Relaxed surfaces of HfPd5Mg6Br36 (P321)

Miller indices refer to the conventional cell with roughly a = 11.2 Å, c = 12.3 Å. A slab's termination, or an adsorbate's site, needn't be the most stable one. Unless it was free, the lattice is the bulk crystal's, which may come from another functional.

A (0001) slab (36 Br, 1 Hf, 6 Mg and 5 Pd atoms), relaxed in r2SCAN with the first 18 atoms held:
48
Lattice="11.3944 0 0 -5.6972 9.8679 0 0 0 24.2828" pbc="T T F"
Br 5.806 0.935 10.45
Br 9.313 1.062 10.438
Br 1.96 1.271 10.438
Br 0.105 4.268 10.404
Br 3.604 4.372 10.45
Br 7.682 4.561 10.45
Br 5.818 7.534 10.438
Br -2.054 7.643 10.404
Br 1.949 7.825 10.404
Br -0.153 2.107 13.698
Br 3.949 8.681 13.698
Br -3.796 8.947 13.698
Br 3.995 2.192 13.776
Br 7.498 2.364 13.776
Br 5.598 5.312 13.776
Br -1.755 5.576 13.787
Br 1.746 5.561 13.787
Br 0.009 8.6 13.787
Br 7.652 2.038 7.539
Br 3.636 2.222 7.539
Br 0.118 2.331 7.52
Br 1.982 5.31 7.508
Br -2.089 5.497 7.508
Br 5.804 5.608 7.539
Br -3.737 8.6 7.52
Br 3.619 8.805 7.52
Br 0.108 8.929 7.508
Mg 3.793 0 8.974
Mg -1.896 3.285 8.974
Pd 1.901 3.296 8.975
Pd -3.793 6.574 8.975
Mg 3.801 6.583 8.974
Pd 1.893 9.866 8.975
Hf 0 0 15.244
Mg 3.883 0.001 15.242
Pd 5.697 3.289 15.235
Mg 9.452 3.362 15.242
Mg 3.757 6.504 15.242
Pd 0 6.579 15.242
Br 5.71 1.266 16.684
Br 3.939 4.29 16.684
Br 7.443 4.312 16.684
Br -0.099 4.555 16.698
Br 1.802 7.504 16.698
Br -1.703 7.676 16.698
Br 1.902 0.918 16.79
Br 9.648 1.188 16.79
Br 5.541 7.761 16.79

A (10-12) slab (72 Br, 2 Hf, 12 Mg and 10 Pd atoms), relaxed in r2SCAN:
96
Lattice="11.3944 0 0 0 23.3776 0 0 0 25.2961" pbc="T T F"
Br 1.876 23.158 7.481
Br 0.026 11.369 7.61
Br 5.614 22.869 7.598
Br 9.787 22.894 7.61
Br 3.534 11.178 7.7
Br 7.581 11.121 7.866
Br 4.977 3.39 8.199
Br 8.36 14.996 8.249
Pd 0.054 1.191 8.448
Mg 3.81 1.258 8.436
Pd 1.835 12.816 8.548
Mg 9.455 12.82 8.572
Br 9.705 2.765 8.959
Br 1.762 2.851 8.997
Br 0.094 14.445 9.076
Br 3.553 14.425 9.052
Br 7.631 20.148 9.106
Br 5.799 8.487 9.348
Br 3.998 19.925 9.287
Br 9.277 8.432 9.429
Br 0.078 19.951 9.446
Br 1.894 8.29 9.491
Mg 9.593 21.729 9.946
Mg 3.79 10.04 10.049
Hf 5.74 21.73 9.955
Pd 7.545 10.072 10.137
Br 0.01 0.267 10.69
Br 3.978 0.14 10.751
Br 1.942 11.917 10.799
Br 7.637 23.338 10.811
Br 5.756 11.645 10.895
Br 9.267 11.718 10.899
Br 0.072 5.728 11.05
Br 3.57 5.65 11.063
Br 1.795 17.351 11.069
Br 9.697 17.373 11.06
Br 7.641 5.458 11.208
Br 5.647 17.104 11.224
Pd 1.852 7.312 11.787
Mg 9.474 7.274 11.826
Mg 3.804 18.894 11.807
Pd 0.059 19.002 11.752
Br 7.588 9.059 12.405
Br 9.745 20.717 12.373
Br 5.632 20.757 12.382
Br 3.582 8.979 12.457
Br 1.872 20.553 12.491
Br 0.068 8.878 12.564
Br 5.765 2.941 12.732
Br 9.279 2.84 12.839
Br 7.569 14.643 12.805
Br 1.891 2.76 12.891
Br 11.329 14.439 12.914
Br 4.047 14.48 12.923
Mg 3.777 4.544 13.47
Pd 7.55 4.507 13.509
Pd 5.756 16.194 13.544
Mg 9.501 16.303 13.489
Br 1.944 6.361 14.088
Br 11.345 18.092 14.072
Br 5.769 6.091 14.246
Br 9.267 6.169 14.233
Br 4 17.823 14.236
Br 7.492 17.845 14.227
Br 3.57 0.101 14.397
Br 0.058 0.174 14.401
Br 9.675 11.679 14.545
Br 1.94 11.859 14.485
Br 7.64 23.279 14.497
Br 5.707 11.552 14.606
Pd 1.848 1.747 15.159
Mg 9.487 1.778 15.247
Hf 0.043 13.466 15.341
Mg 3.896 13.467 15.35
Br 7.591 3.529 15.805
Br 5.776 15.246 15.85
Br 0.102 3.332 15.948
Br 3.58 3.387 15.867
Br 9.695 15.272 16.009
Br 1.934 15.048 16.19
Br 5.791 20.751 16.22
Br 9.25 20.772 16.244
Br 7.459 8.968 16.3
Br 4.008 9.054 16.337
Mg 3.758 22.376 16.724
Pd 7.532 22.38 16.748
Pd 5.752 10.628 16.848
Mg 9.507 10.56 16.86
Br 2.663 20.201 17.047
Br 10.674 8.429 17.097
Br 1.884 0.697 17.43
Br 9.232 0.64 17.597
Br 5.723 0.449 17.686
Br 4.09 12.303 17.686
Br 11.311 12.327 17.698
Br 7.574 12.038 17.815

A (10-13) slab (108 Br, 3 Hf, 18 Mg and 15 Pd atoms), relaxed in r2SCAN with the first 81 atoms held:
144
Lattice="11.3944 0 0 5.6972 32.1463 0 0 0 30.2851" pbc="T T F"
Br 3.604 2.725 12.011
Br 11.5 2.839 12.013
Br 7.498 26.337 12.012
Br 7.682 2.552 12.085
Pd 11.394 21.884 12.303
Mg 15.149 21.954 12.277
Br 1.96 9.068 12.517
Br 7.599 17.407 12.527
Br 9.313 8.875 12.598
Br 3.949 17.162 12.63
Br 5.806 8.763 12.659
Br 11.403 17.122 12.745
Pd 1.903 4.291 12.95
Mg 9.498 4.302 12.945
Br 13.14 23.389 13.247
Br 5.598 23.623 13.161
Br 9.64 23.375 13.253
Br 15.038 31.878 13.328
Br 11.515 31.964 13.255
Br 7.646 31.71 13.399
Hf 5.697 18.856 13.588
Mg 9.582 18.856 13.588
Br 3.643 5.835 13.848
Br 7.646 6.002 13.777
Br 11.515 5.748 13.922
Br 9.64 14.337 13.924
Br 13.14 14.323 13.929
Br 5.598 14.089 14.016
Mg 3.801 1.264 14.231
Pd 7.6 1.274 14.227
Br 11.403 20.59 14.432
Br 3.949 20.55 14.546
Br 5.806 28.95 14.518
Br 9.313 28.837 14.579
Br 7.599 20.305 14.65
Br 13.355 28.645 14.66
Mg 3.755 15.758 14.9
Pd 11.394 15.828 14.874
Br 1.985 3.014 15.092
Br 5.802 2.726 15.164
Br 9.301 2.841 15.166
Br 11.241 11.108 15.193
Br 3.995 11.217 15.232
Br 7.498 11.375 15.165
Pd 7.589 30.386 15.512
Mg 15.187 30.386 15.512
Br 9.693 17.408 15.791
Br 5.544 17.517 15.83
Br 13.196 17.25 15.858
Br 7.682 25.611 15.931
Br 14.998 25.784 15.858
Br 11.5 25.898 15.859
Pd 5.697 12.797 16.149
Mg 9.452 12.867 16.123
Br 1.901 8.32 16.373
Br 9.313 31.934 16.445
Br 13.355 32.127 16.363
Br 9.647 8.075 16.477
Br 5.806 31.822 16.505
Br 5.706 8.034 16.591
Mg 9.498 27.361 16.792
Pd 13.297 27.35 16.796
Br 11.295 14.535 17.007
Br 3.943 14.288 17.099
Br 7.443 14.302 17.094
Br 5.818 22.877 17.101
Br 13.343 22.622 17.246
Br 9.341 22.79 17.175
Mg 3.885 9.769 17.435
Hf 11.394 9.769 17.435
Br 7.646 29.061 17.624
Br 15.038 28.894 17.695
Br 3.943 5.25 17.77
Br 7.443 5.236 17.776
Br 11.515 28.807 17.768
Br 11.295 5.002 17.862
Pd 7.6 24.333 18.073
Mg 15.195 24.323 18.078
Br 5.706 11.503 18.278
Br 9.647 11.463 18.393
Br 13.296 11.218 18.497
Br 11.157 29.083 7.012
Br 2.064 11.439 8.088
Br 12.91 26.096 8.328
Br 9.352 26.253 8.655
Br 5.558 26.405 9.02
Br 11.829 8.494 9.119
Hf 11.131 28.05 9.266
Br 3.841 8.85 9.509
Br 7.676 8.728 9.553
Mg 14.614 27.057 9.814
Br 7.393 23.482 10.09
Br 15.293 23.484 10.105
Br 13.422 29.256 10.088
Pd 1.959 10.259 10.223
Br 11.278 23.163 10.16
Mg 9.966 9.584 10.301
Br 9.68 29.744 10.36
Br 9.302 5.777 10.729
Br 5.799 5.906 10.692
Br 1.961 5.579 10.817
Br 11.325 11.632 10.864
Mg 9.5 24.914 11.004
Pd 5.664 24.955 11.082
Br 3.434 11.933 11.201
Br 5.542 20.21 11.344
Br 13.201 20.467 11.321
Br 9.691 20.308 11.394
Pd 7.578 7.326 11.673
Mg 3.747 7.355 11.684
Br 11.282 26.702 11.673
Br 15.338 26.449 12.152
Br 3.663 19.8 18.157
Br 11.508 19.823 18.233
Br 7.601 19.541 18.578
Mg 9.492 6.632 18.746
Pd 5.705 6.731 18.715
Br 13.376 26.06 18.933
Br 5.796 25.765 19.037
Br 9.304 25.893 19.004
Br 9.85 2.067 19.058
Mg 9.46 21.22 19.321
Pd 13.303 21.216 19.26
Br 1.966 2.391 19.376
Br 4.004 8.314 19.643
Br 7.504 8.124 19.702
Br 11.208 8.44 19.692
Br 9.167 16.655 19.78
Mg 3.31 4.424 20.035
Pd 11.322 3.708 20.1
Br 5.664 16.914 20.117
Br 7.684 23.027 20.201
Br 11.538 22.584 20.343
Br 15.023 22.745 20.256
Mg 4.375 19.046 20.455
Br 5.564 5.333 20.836
Pd 7.677 18.288 20.808
Br 9.426 5.061 20.885
Br 1.444 5.434 21.271
Br 13.442 19.693 21.276
Br 9.559 19.713 21.498
Br 6.118 20.016 21.914
Br 11.243 2.43 22.177
Br 7.817 17.074 22.916

A (01-12) slab (72 Br, 2 Hf, 12 Mg and 10 Pd atoms), relaxed in r2SCAN with the first 48 atoms held:
96
Lattice="11.3944 0 0 0 23.3776 0 0 0 29.2285" pbc="T T F"
Br 5.598 5.269 12.7
Br 7.682 16.96 12.688
Pd 5.697 2.779 12.849
Br 1.746 5.473 12.843
Br 0.109 11.688 12.835
Mg 3.801 14.462 12.849
Br 3.604 17.119 12.789
Mg 9.452 2.84 12.892
Br 9.64 5.486 12.851
Br 3.616 11.801 12.893
Pd 7.6 14.471 12.855
Br 0.105 17.182 12.884
Br 1.901 23.328 12.884
Br 9.647 0.175 13.027
Br 5.706 0.292 12.995
Br 7.658 11.978 13.005
Br 3.949 8.156 14.44
Br 0.009 8.039 14.472
Br 1.96 19.73 14.462
Br 3.943 2.845 14.616
Br 7.443 2.858 14.624
Mg 3.755 5.49 14.575
Pd 0 5.552 14.618
Br 7.599 8.38 14.582
Br 5.802 14.526 14.583
Pd 1.903 17.237 14.611
Mg 9.498 17.247 14.618
Br 9.313 19.907 14.574
Br 5.806 20.021 14.632
Br 9.301 14.589 14.677
Br 11.295 3.061 14.767
Br 1.985 14.748 14.778
Br 5.544 10.936 16.205
Br 1.801 5.55 16.347
Br 9.693 10.966 16.317
Br 7.646 22.51 16.267
Br 9.693 5.695 16.439
Hf 5.697 8.331 16.378
Mg 9.582 8.331 16.378
Br 1.801 11.111 16.409
Br 0.121 17.265 16.362
Br 3.643 17.375 16.392
Mg 3.792 20.019 16.378
Pd 7.589 20.019 16.378
Br 3.643 22.664 16.364
Br 0.121 22.773 16.394
Br 7.646 17.529 16.489
Br 5.544 5.725 16.551
Br 9.223 8.569 7.682
Br 5.668 8.545 7.959
Br 9.785 23.225 9.025
Br 7.623 11.295 9.212
Br 0.088 11.786 9.334
Br 3.617 11.922 9.261
Br 2.149 23.164 9.38
Pd 7.657 8.765 9.533
Br 7.756 6.339 9.842
Mg 4.292 9.56 9.808
Br 11.323 2.527 10.96
Br 4.053 2.819 10.958
Br 2.021 9.261 10.952
Hf 11.302 23.216 10.993
Br 7.518 2.776 11.114
Br 9.497 9.03 11.141
Mg 9.445 11.678 11.059
Pd 1.869 11.785 11.071
Br 1.848 14.255 11.075
Br 9.327 14.328 11.066
Br 5.814 14.439 11.112
Mg 3.686 0.386 11.311
Br 11.214 20.734 11.316
Br 6.001 8.932 11.479
Br 7.284 13.981 17.742
Br 1.995 1.907 17.921
Mg 9.695 22.368 17.949
Br 3.795 13.873 18.092
Br 5.792 20.056 18.126
Pd 1.922 22.838 18.14
Br 7.614 8.274 18.172
Br 0.095 8.6 18.211
Pd 0.023 11.068 18.154
Mg 3.808 11.215 18.215
Br 11.234 13.594 18.17
Br 9.257 19.937 18.25
Br 3.978 8.536 18.336
Br 1.973 20.306 18.299
Mg 8.998 13.33 19.395
Br 5.532 16.547 19.428
Pd 5.641 14.117 19.699
Br 11.37 22.976 19.806
Br 9.659 10.97 19.949
Br 1.768 11.182 19.923
Br 3.61 22.957 19.891
Br 5.688 11.581 19.987
Br 7.636 14.324 21.267
Br 4.076 14.274 21.556
